Relaxed structures from a DFT study of SiMe3(NHSiMe3) adsorbed on bare monoclinic ZrO2(-111)

They can include metastable forms and reference structures, such as a clean host or a free molecule. Learned potentials proposed many of the starting structures, and made any amorphous part.

A slab (C6H19NO72Si2Zr36), relaxed in r2SCAN+rVV10 with the first 36 atoms held:
136
Lattice="11.9703 0 0 -4.9808 11.1149 0 0 0 33" pbc="T T F"
O 8.003 3.232 5
O 2.352 6.937 5
O -3.298 10.642 5
O 10.682 0.442 5.446
O 5.032 4.147 5.446
O -0.619 7.852 5.446
O 4.436 0.532 5.537
O -1.214 4.237 5.537
O 5.106 7.942 5.537
O 8.232 0.659 5.926
Zr 9.528 2.347 5.899
O 2.582 4.364 5.926
Zr 3.877 6.052 5.899
O -3.069 8.069 5.926
Zr -1.773 9.757 5.899
O 1.8 2.027 6.142
O 8.12 5.732 6.142
O 2.47 9.437 6.142
Zr 3.832 2.599 6.155
Zr -1.819 6.304 6.155
Zr 4.501 10.009 6.155
Zr 6.307 0.128 6.431
Zr 0.589 0.353 6.428
Zr 0.657 3.833 6.431
Zr 6.909 4.058 6.428
Zr 6.976 7.538 6.431
Zr 1.258 7.763 6.428
O 5.876 2.143 6.948
O 0.226 5.848 6.948
O 6.546 9.553 6.948
O -0.562 2.257 7.149
O 5.758 5.962 7.149
O 0.108 9.667 7.149
O 8.593 3.098 7.498
O 2.943 6.803 7.498
O -2.708 10.508 7.498
O 3.772 2.945 8.14
O -1.878 6.656 8.14
O 4.445 10.361 8.135
O 6.688 0.217 8.514
O 1.045 3.919 8.51
O 7.364 7.622 8.512
O 0.242 0.301 8.738
O 6.562 4.008 8.734
O 0.909 7.713 8.743
Zr -0.107 5.775 9.048
Zr 6.214 9.476 9.048
Zr 5.54 2.069 9.052
O 4.252 0.471 9.228
O -1.398 4.177 9.203
O 4.925 7.88 9.216
Zr -0.278 2.289 9.284
Zr 6.043 5.992 9.289
Zr 0.389 9.705 9.318
Zr 8.62 3.61 9.515
Zr 2.966 7.312 9.513
Zr -2.682 11.009 9.521
O 9.74 1.723 9.597
O 4.084 5.426 9.586
O -1.568 9.127 9.598
Zr 8.449 0.128 9.746
Zr 2.804 3.833 9.758
Zr -2.852 7.53 9.764
O 1.778 1.888 10.072
O 8.098 5.593 10.075
O 2.452 9.304 10.064
O 7.299 1.981 10.293
O 1.647 5.682 10.296
O -4.003 9.385 10.3
O 4.578 2.963 10.671
O -1.086 6.642 10.671
O 5.231 10.359 10.652
O -0.262 2.792 11.308
O 6.048 6.45 11.32
O 0.394 10.163 11.346
O 8.9 3.637 11.658
O 3.256 7.341 11.651
O -2.41 11.052 11.676
O 8.119 0.047 11.847
O 2.465 3.754 11.855
O -3.201 7.447 11.868
Zr 1.429 1.829 12.346
Zr 7.684 2.058 12.369
Zr 7.749 5.535 12.386
Zr 2.034 5.765 12.375
Zr 2.102 9.242 12.358
Zr -3.619 9.47 12.379
Zr 5.171 10.696 12.634
O 0.206 0.161 12.652
Zr 4.511 3.292 12.664
O 6.549 3.855 12.708
Zr -1.134 6.989 12.655
O 0.903 7.561 12.678
O 6.406 8.929 12.806
O 5.752 1.508 12.856
Zr -1.188 3.538 12.911
O 0.111 5.223 12.886
Zr 5.126 7.252 12.902
Zr -0.542 10.956 12.997
O -1.7 9.044 13.191
O 9.543 1.659 13.282
O 3.29 1.752 13.334
O 3.891 5.367 13.288
O -2.346 5.44 13.374
O 3.984 9.152 13.366
O 0.34 2.647 13.806
O 6.666 6.391 13.818
O 1.082 10.072 13.824
H -3.676 10.401 14.778
H -0.074 8.104 14.931
H -3.835 8.601 14.919
H 5.556 2.402 14.997
H 4.096 3.424 15.264
H -1.528 7.106 15.342
C -3.548 9.527 15.431
H 0.097 10.61 15.534
N -0.891 10.881 15.604
H 1.634 1.875 15.723
C 4.815 2.738 15.727
C -0.837 7.888 15.685
Si -1.8 9.44 16.127
H -4.29 9.666 16.222
Si 3.916 1.286 16.52
H 5.352 3.32 16.479
H -0.328 7.478 16.561
C 2.105 1.674 16.689
H 1.541 0.883 17.187
H 1.992 2.577 17.297
C -2.025 9.329 17.987
H 5.785 0.827 18.085
C 4.733 1.108 18.197
H -2.585 8.408 18.182
H -2.594 10.151 18.423
H -1.075 9.247 18.518
H 4.713 2.074 18.71
H 4.259 0.376 18.85

A slab (C6H19NO72Si2Zr36), relaxed in r2SCAN+rVV10 with the first 36 atoms held:
136
Lattice="11.9703 0 0 -4.9808 11.1149 0 0 0 33" pbc="T T F"
O 8.003 3.232 5
O 2.352 6.937 5
O -3.298 10.642 5
O 10.682 0.442 5.446
O 5.032 4.147 5.446
O -0.619 7.852 5.446
O 4.436 0.532 5.537
O -1.214 4.237 5.537
O 5.106 7.942 5.537
O 8.232 0.659 5.926
Zr 9.528 2.347 5.899
O 2.582 4.364 5.926
Zr 3.877 6.052 5.899
O -3.069 8.069 5.926
Zr -1.773 9.757 5.899
O 1.8 2.027 6.142
O 8.12 5.732 6.142
O 2.47 9.437 6.142
Zr 3.832 2.599 6.155
Zr -1.819 6.304 6.155
Zr 4.501 10.009 6.155
Zr 6.307 0.128 6.431
Zr 0.589 0.353 6.428
Zr 0.657 3.833 6.431
Zr 6.909 4.058 6.428
Zr 6.976 7.538 6.431
Zr 1.258 7.763 6.428
O 5.876 2.143 6.948
O 0.226 5.848 6.948
O 6.546 9.553 6.948
O -0.562 2.257 7.149
O 5.758 5.962 7.149
O 0.108 9.667 7.149
O 8.593 3.098 7.498
O 2.943 6.803 7.498
O -2.708 10.508 7.498
O 3.771 2.961 8.144
O -1.877 6.65 8.138
O 4.445 10.368 8.137
O 6.689 0.216 8.514
O 1.047 3.917 8.515
O 7.363 7.622 8.507
O 0.244 0.302 8.739
O 6.562 4.008 8.737
O 0.911 7.709 8.736
Zr -0.103 5.766 9.05
Zr 6.21 9.475 9.047
Zr 5.526 2.079 9.071
O 4.251 0.467 9.214
O -1.398 4.177 9.221
O 4.918 7.885 9.194
Zr -0.272 2.29 9.284
Zr 6.044 5.993 9.284
Zr 0.391 9.699 9.285
Zr 8.616 3.6 9.515
Zr 2.966 7.315 9.51
Zr -2.683 11.012 9.516
O 9.739 1.719 9.596
O 4.096 5.436 9.616
O -1.57 9.129 9.585
Zr 8.444 0.128 9.754
Zr 2.82 3.823 9.79
Zr -2.852 7.534 9.753
O 1.785 1.89 10.083
O 8.103 5.588 10.073
O 2.445 9.306 10.062
O 7.299 1.979 10.3
O 1.655 5.68 10.304
O -4.009 9.38 10.299
O 4.551 2.941 10.686
O -1.08 6.673 10.656
O 5.231 10.345 10.669
O -0.256 2.762 11.303
O 6.105 6.555 11.293
O 0.394 10.154 11.32
O -2.398 11.036 11.649
O 8.895 3.639 11.669
O 3.227 7.376 11.65
O 8.095 0.045 11.859
O 2.464 3.753 11.914
O -3.179 7.452 11.863
Zr 1.434 1.822 12.367
Zr 7.677 2.059 12.383
Zr 7.747 5.536 12.369
Zr 2.032 5.787 12.382
Zr 2.102 9.247 12.373
Zr -3.613 9.466 12.38
O 6.531 3.866 12.62
Zr -1.147 6.985 12.642
Zr 5.186 10.71 12.644
O 0.23 0.159 12.674
O 0.891 7.564 12.735
O 5.725 1.519 12.839
Zr 4.49 3.291 12.755
O 0.065 5.222 12.755
Zr -1.189 3.539 12.88
Zr 5.132 7.267 12.873
O 6.447 8.943 12.921
Zr -0.531 10.944 12.908
O 9.606 1.628 13.211
O 3.968 5.427 13.174
O -1.754 9.072 13.292
O 3.272 1.699 13.38
O -2.357 5.451 13.384
O 3.981 9.16 13.364
O 0.341 2.681 13.81
O 6.619 6.32 13.82
O 1.026 10.09 13.814
H 1.655 4.383 14.497
H 7.336 1.261 14.73
H 7.702 3.051 14.749
H 2.19 6.108 14.862
H 5.468 4.466 14.996
C 2.017 5.097 15.246
C 7.409 2.171 15.334
N 4.839 3.697 15.266
H 3.85 0.989 15.714
H 5.358 0.063 15.864
H 8.216 2.001 16.049
H 1.183 5.187 15.951
Si 5.765 2.476 16.185
Si 3.503 4.458 16.194
C 4.78 0.892 16.282
H 4.725 6.592 16.388
H 2.154 2.473 16.74
C 4.227 5.923 17.098
H 4.512 0.631 17.307
C 2.723 3.195 17.331
H 3.44 6.496 17.594
H 6.893 3.976 17.806
H 4.967 5.642 17.847
C 6.244 3.1 17.888
H 3.394 2.646 17.988
H 2.006 3.727 17.963
H 6.821 2.316 18.389
H 5.409 3.359 18.538

A slab (C6H19NO72Si2Zr36), relaxed in r2SCAN+rVV10 with the first 36 atoms held:
136
Lattice="11.9703 0 0 -4.9808 11.1149 0 0 0 33" pbc="T T F"
O 8.003 3.232 5
O 2.352 6.937 5
O -3.298 10.642 5
O 10.682 0.442 5.446
O 5.032 4.147 5.446
O -0.619 7.852 5.446
O 4.436 0.532 5.537
O -1.214 4.237 5.537
O 5.106 7.942 5.537
O 8.232 0.659 5.926
Zr 9.528 2.347 5.899
O 2.582 4.364 5.926
Zr 3.877 6.052 5.899
O -3.069 8.069 5.926
Zr -1.773 9.757 5.899
O 1.8 2.027 6.142
O 8.12 5.732 6.142
O 2.47 9.437 6.142
Zr 3.832 2.599 6.155
Zr -1.819 6.304 6.155
Zr 4.501 10.009 6.155
Zr 6.307 0.128 6.431
Zr 0.589 0.353 6.428
Zr 0.657 3.833 6.431
Zr 6.909 4.058 6.428
Zr 6.976 7.538 6.431
Zr 1.258 7.763 6.428
O 5.876 2.143 6.948
O 0.226 5.848 6.948
O 6.546 9.553 6.948
O -0.562 2.257 7.149
O 5.758 5.962 7.149
O 0.108 9.667 7.149
O 8.593 3.098 7.498
O 2.943 6.803 7.498
O -2.708 10.508 7.498
O 3.772 2.945 8.14
O -1.878 6.657 8.139
O 4.444 10.361 8.135
O 6.688 0.217 8.513
O 1.044 3.919 8.51
O 7.364 7.622 8.512
O 0.242 0.301 8.738
O 6.562 4.007 8.734
O 0.909 7.713 8.743
Zr -0.107 5.775 9.048
Zr 6.213 9.476 9.048
Zr 5.54 2.069 9.052
O 4.252 0.471 9.227
O -1.398 4.177 9.203
O 4.925 7.88 9.216
Zr -0.278 2.29 9.284
Zr 6.043 5.992 9.289
Zr 0.389 9.706 9.318
Zr 8.619 3.61 9.515
Zr 2.966 7.312 9.513
Zr -2.682 11.009 9.521
O 9.74 1.724 9.596
O 4.084 5.426 9.585
O -1.568 9.127 9.598
Zr 8.449 0.129 9.747
Zr 2.804 3.833 9.758
Zr -2.851 7.53 9.764
O 1.777 1.887 10.072
O 8.098 5.593 10.075
O 2.452 9.304 10.064
O 7.299 1.981 10.294
O 1.648 5.683 10.295
O -4.003 9.385 10.299
O 4.577 2.962 10.671
O -1.087 6.642 10.67
O 5.232 10.362 10.652
O -0.263 2.791 11.309
O 6.048 6.449 11.32
O 0.395 10.167 11.346
O 8.899 3.638 11.658
O 3.256 7.342 11.651
O -2.411 11.051 11.675
O 8.119 0.048 11.848
O 2.464 3.755 11.854
O -3.201 7.446 11.867
Zr 1.429 1.829 12.347
Zr 7.684 2.058 12.37
Zr 7.75 5.534 12.386
Zr 2.034 5.765 12.374
Zr 2.103 9.243 12.358
Zr -3.618 9.468 12.379
Zr 5.172 10.697 12.634
O 0.208 0.16 12.66
Zr 4.509 3.294 12.664
O 6.548 3.856 12.707
Zr -1.134 6.989 12.655
O 0.903 7.562 12.673
O 6.406 8.928 12.803
O 5.753 1.51 12.862
Zr -1.188 3.539 12.911
O 0.111 5.224 12.887
Zr 5.127 7.252 12.901
Zr -0.54 10.956 12.998
O -1.698 9.043 13.189
O 9.543 1.66 13.282
O 3.289 1.752 13.33
O 3.891 5.366 13.287
O -2.345 5.441 13.374
O 3.984 9.154 13.366
O 0.34 2.648 13.806
O 6.666 6.391 13.818
O 1.081 10.071 13.825
H -3.693 10.367 14.791
H -0.059 8.109 14.917
H -3.818 8.564 14.91
H 5.517 2.423 15.005
H 4.041 3.423 15.26
H -1.496 7.092 15.343
C -3.545 9.489 15.433
H 0.09 10.618 15.539
N -0.902 10.878 15.598
H 1.593 1.849 15.708
C 4.765 2.748 15.728
C -0.813 7.885 15.676
Si -1.793 9.425 16.123
H -4.287 9.602 16.228
Si 3.88 1.283 16.514
H 5.287 3.336 16.486
H -0.292 7.486 16.551
C 2.063 1.644 16.674
H 1.51 0.84 17.163
H 1.937 2.54 17.29
C -2.006 9.311 17.983
H 5.746 0.856 18.094
C 4.689 1.121 18.197
H -2.548 8.38 18.183
H -2.589 10.123 18.42
H -1.052 9.25 18.509
H 4.649 2.088 18.706
H 4.222 0.384 18.848

A slab (C6H19NO72Si2Zr36), relaxed in r2SCAN+rVV10 with the first 36 atoms held:
136
Lattice="11.9703 0 0 -4.9808 11.1149 0 0 0 33" pbc="T T F"
O 8.003 3.232 5
O 2.352 6.937 5
O -3.298 10.642 5
O 10.682 0.442 5.446
O 5.032 4.147 5.446
O -0.619 7.852 5.446
O 4.436 0.532 5.537
O -1.214 4.237 5.537
O 5.106 7.942 5.537
O 8.232 0.659 5.926
Zr 9.528 2.347 5.899
O 2.582 4.364 5.926
Zr 3.877 6.052 5.899
O -3.069 8.069 5.926
Zr -1.773 9.757 5.899
O 1.8 2.027 6.142
O 8.12 5.732 6.142
O 2.47 9.437 6.142
Zr 3.832 2.599 6.155
Zr -1.819 6.304 6.155
Zr 4.501 10.009 6.155
Zr 6.307 0.128 6.431
Zr 0.589 0.353 6.428
Zr 0.657 3.833 6.431
Zr 6.909 4.058 6.428
Zr 6.976 7.538 6.431
Zr 1.258 7.763 6.428
O 5.876 2.143 6.948
O 0.226 5.848 6.948
O 6.546 9.553 6.948
O -0.562 2.257 7.149
O 5.758 5.962 7.149
O 0.108 9.667 7.149
O 8.593 3.098 7.498
O 2.943 6.803 7.498
O -2.708 10.508 7.498
O 3.773 2.944 8.139
O -1.875 6.662 8.137
O 4.44 10.369 8.143
O 6.697 0.213 8.514
O 1.043 3.918 8.508
O 7.358 7.624 8.514
O 0.241 0.304 8.736
O 6.561 4.004 8.737
O 0.913 7.71 8.739
Zr 5.547 2.061 9.05
Zr -0.11 5.77 9.047
Zr 6.197 9.49 9.07
O 4.253 0.472 9.219
O -1.403 4.18 9.194
O 4.923 7.878 9.225
Zr -0.279 2.29 9.286
Zr 6.043 5.993 9.287
Zr 0.398 9.698 9.283
Zr 8.616 3.611 9.513
Zr 2.967 7.306 9.516
Zr -2.684 11.008 9.513
O 9.743 1.733 9.612
O 4.08 5.424 9.581
O -1.56 9.127 9.596
Zr 8.469 0.12 9.787
Zr 2.8 3.83 9.752
Zr -2.857 7.536 9.754
O 1.781 1.883 10.072
O 8.095 5.602 10.065
O 2.458 9.298 10.079
O 7.303 1.975 10.306
O 1.642 5.675 10.3
O -3.999 9.389 10.294
O 4.575 2.969 10.661
O -1.091 6.637 10.669
O 5.223 10.364 10.682
O -0.227 2.845 11.298
O 6.037 6.424 11.326
O 0.422 10.179 11.298
O 8.875 3.67 11.654
O 3.252 7.333 11.653
O -2.401 11.044 11.665
O 8.117 0.045 11.909
O 2.469 3.745 11.859
O -3.21 7.453 11.858
Zr 1.435 1.827 12.355
Zr 7.68 2.078 12.384
Zr 7.746 5.541 12.382
Zr 2.034 5.757 12.381
Zr 2.106 9.227 12.363
Zr -3.623 9.467 12.38
O 0.216 0.157 12.614
Zr 4.503 3.28 12.647
Zr -1.137 7.005 12.644
O 0.896 7.564 12.657
Zr 5.164 10.702 12.746
O 5.72 1.513 12.77
O 6.545 3.855 12.766
O 6.382 8.926 12.787
Zr -1.187 3.558 12.89
O 0.126 5.233 12.935
Zr 5.115 7.243 12.905
Zr -0.516 10.945 12.877
O 9.601 1.723 13.191
O -1.693 9.035 13.206
O 3.892 5.362 13.293
O 3.296 1.744 13.378
O -2.343 5.459 13.361
O 3.947 9.121 13.391
O 0.316 2.6 13.811
O 6.67 6.406 13.822
O 1.001 10.065 13.8
H 7.506 0.422 14.523
H 7.798 8.627 14.66
H -3.551 10.35 14.736
H 11.335 0.812 14.882
H 7.45 2.191 14.908
N 10.642 0.158 15.273
C 7.691 1.186 15.283
C -3.944 9.49 15.294
H 9.568 3.625 15.37
H 4.382 8.752 15.901
H 6.928 0.987 16.041
Si 9.407 1.207 16.046
H -0.851 3.04 16.008
H -3.142 9.182 15.966
C 10.035 2.977 16.122
H 5.762 7.658 16.073
Si 6.484 10.017 16.23
C 5.309 8.579 16.453
H 9.773 3.42 17.086
H 5.055 8.412 17.502
H 0.599 0.505 17.793
C 9.107 0.669 17.819
C 7.156 10.619 17.875
H 3.933 10.715 17.931
H 8.208 1.193 18.157
H -4.01 9.945 18.181
H 9.915 0.948 18.493
H 6.42 10.632 18.677

A slab (C6H19NO72Si2Zr36), relaxed in r2SCAN+rVV10 with the first 36 atoms held:
136
Lattice="11.9703 0 0 -4.9808 11.1149 0 0 0 33" pbc="T T F"
O 8.003 3.232 5
O 2.352 6.937 5
O -3.298 10.642 5
O 10.682 0.442 5.446
O 5.032 4.147 5.446
O -0.619 7.852 5.446
O 4.436 0.532 5.537
O -1.214 4.237 5.537
O 5.106 7.942 5.537
O 8.232 0.659 5.926
Zr 9.528 2.347 5.899
O 2.582 4.364 5.926
Zr 3.877 6.052 5.899
O -3.069 8.069 5.926
Zr -1.773 9.757 5.899
O 1.8 2.027 6.142
O 8.12 5.732 6.142
O 2.47 9.437 6.142
Zr 3.832 2.599 6.155
Zr -1.819 6.304 6.155
Zr 4.501 10.009 6.155
Zr 6.307 0.128 6.431
Zr 0.589 0.353 6.428
Zr 0.657 3.833 6.431
Zr 6.909 4.058 6.428
Zr 6.976 7.538 6.431
Zr 1.258 7.763 6.428
O 5.876 2.143 6.948
O 0.226 5.848 6.948
O 6.546 9.553 6.948
O -0.562 2.257 7.149
O 5.758 5.962 7.149
O 0.108 9.667 7.149
O 8.593 3.098 7.498
O 2.943 6.803 7.498
O -2.708 10.508 7.498
O 3.775 2.96 8.134
O -1.875 6.653 8.135
O 4.439 10.376 8.142
O 6.7 0.211 8.517
O 1.043 3.916 8.517
O 7.364 7.631 8.506
O 0.247 0.318 8.741
O 6.552 4.006 8.736
O 0.919 7.718 8.736
Zr -0.107 5.769 9.045
Zr 6.204 9.49 9.039
Zr 5.561 2.063 9.06
O 4.254 0.468 9.181
O -1.393 4.174 9.237
O 4.916 7.884 9.178
Zr -0.294 2.311 9.344
Zr 6.045 6 9.281
Zr 0.398 9.704 9.285
Zr 8.599 3.587 9.514
Zr 2.973 7.321 9.518
Zr -2.678 11.013 9.491
O 9.739 1.722 9.591
O 4.1 5.425 9.626
O -1.56 9.137 9.595
Zr 2.808 3.837 9.742
Zr -2.852 7.545 9.742
Zr 8.438 0.148 9.797
O 1.772 1.891 10.092
O 8.099 5.595 10.052
O 2.455 9.303 10.088
O 7.309 1.988 10.308
O 1.647 5.683 10.292
O -3.999 9.403 10.288
O -1.068 6.669 10.649
O 4.517 2.884 10.653
O 5.24 10.352 10.661
O 6.093 6.588 11.283
O 0.425 10.223 11.305
O -0.253 2.75 11.414
O 8.969 3.654 11.642
O -2.382 11.075 11.629
O 3.256 7.335 11.651
O -3.174 7.475 11.83
O 8.099 0.06 11.902
O 2.465 3.748 11.857
Zr 1.488 1.783 12.275
Zr 7.748 5.559 12.317
O 6.494 3.911 12.365
Zr 2.015 5.753 12.366
Zr 2.133 9.249 12.369
Zr -3.59 9.474 12.369
Zr 7.75 2.116 12.519
Zr 4.529 3.314 12.619
Zr -1.115 7.022 12.622
Zr 5.224 10.672 12.637
O 0.3 0.16 12.739
O 0.909 7.568 12.673
O 5.793 1.577 12.944
O 0.096 5.206 12.902
Zr 5.134 7.246 12.898
O 6.48 8.915 12.911
Zr -0.484 10.977 12.901
Zr -1.374 3.568 13
O 9.812 1.524 13.054
O 3.306 1.732 13.339
O 3.906 5.363 13.259
O -2.336 5.53 13.308
O -1.724 9.093 13.255
O 3.995 9.119 13.356
O 6.646 6.295 13.788
O 1.019 10.073 13.806
O 0.449 2.7 13.961
N 8.56 3.254 14.38
H 8.194 4.199 14.528
H 7.64 0.14 14.928
H 2.908 4.211 15.325
H 5.605 2.274 15.36
H 9.288 0.32 15.576
Si 0.75 2.969 15.568
C 8.242 0.603 15.718
H -1.312 4.447 15.738
H 0.193 5.368 15.691
H 3.184 2.527 15.782
Si 8.028 2.454 15.854
C 2.528 3.384 15.933
H 6.011 3.915 15.904
C 6.203 2.85 16.073
C -0.271 4.457 16.077
H 0.936 0.595 16.177
H 11.228 1.122 16.299
C 0.289 1.418 16.496
H 7.906 0.137 16.65
H 2.612 3.692 16.98
H 5.842 2.604 17.075
H -0.308 4.538 17.167
H 9.946 2.768 17.441
C 8.896 3.055 17.401
H 8.839 4.142 17.499
H 0.407 1.531 17.577
H 8.399 2.62 18.273
